Relaxed point defects in Cd5Zn2Hg2Se6Te3 (C2)

Each is one defect in a periodic cell, named by the atoms that it adds and removes. Nearby atoms may have rearranged, and its site needn't be the most stable one. Unless it was free, the lattice is the bulk crystal's, which may come from another functional.

One Cd vacancy (Cd19Hg8Se24Te12Zn8), relaxed in r2SCAN+rVV10:
71
Lattice="0 12.2333 0 -4.1656 0 12.3581 17.8992 12.2333 -12.4117" pbc="T T T"
Cd 17.881 18.251 -12.383
Cd 17.808 12.246 -12.313
Se 16.994 19.991 -10.524
Se 16.972 13.78 -10.386
Se 14.504 16.77 -9.399
Se 14.649 10.771 -9.311
Cd 16.421 18.391 -8.473
Te 11.656 13.645 -7.765
Te 11.701 19.932 -7.734
Hg 13.574 15.554 -7.314
Hg 13.846 21.707 -7.232
Te 9.022 16.734 -6.21
Hg 11.167 18.388 -5.477
Hg 10.936 12.292 -5.391
Te 13.134 10.687 -4.761
Te 13.309 16.677 -4.781
Cd 8.474 9.174 -3.874
Cd 8.493 15.415 -3.799
Se 10.354 13.647 -3.17
Se 10.406 19.709 -3.243
Cd 12.446 15.134 -2.573
Cd 12.404 21.32 -2.586
Cd 5.478 6.065 -2.54
Cd 5.52 12.131 -2.433
Se 7.759 10.789 -1.895
Se 7.715 17.014 -1.859
Zn 9.684 12.21 -1.266
Zn 9.712 18.357 -1.296
Zn 2.817 3.041 -1.216
Zn 2.805 9.163 -1.201
Se 11.563 10.708 -0.656
Se 11.578 16.819 -0.684
Se 4.67 7.648 -0.541
Se 4.687 13.789 -0.515
Cd 6.872 9.092 -0.044
Cd 6.876 15.25 -0.027
Se 9.052 13.806 0.509
Se 9.071 19.909 0.517
Se 2.179 4.602 0.596
Se 2.151 10.777 0.596
Zn 11.049 15.19 1.131
Zn 10.868 21.476 1.232
Zn 4.058 6.085 1.288
Zn 4.071 12.235 1.318
Se 6.024 10.806 1.817
Se 6.009 16.922 1.871
Cd 1.427 8.837 2.156
Cd 1.277 2.868 2.423
Cd 8.325 12.047 2.397
Cd 8.217 18.295 2.455
Se 3.359 7.482 3.224
Se 3.325 13.591 3.214
Cd 5.317 9.19 3.778
Cd 5.297 15.235 3.791
Te 0.613 4.476 4.68
Te -0.095 11.468 4.862
Hg 2.667 6.12 5.547
Hg 2.493 12.341 5.545
Te -1.889 1.087 5.968
Te 4.651 10.651 6.098
Te -2.088 7.666 6.196
Hg -0.034 9.512 6.839
Hg -0.135 3.049 7.003
Te 2.006 7.767 7.678
Te 2.119 13.852 7.856
Cd -2.557 6.206 8.532
Cd -2.563 12.227 8.53
Se -0.692 4.448 9.216
Se -0.662 10.561 9.282
Se -3.254 1.595 10.513
Se -3.303 7.747 10.544
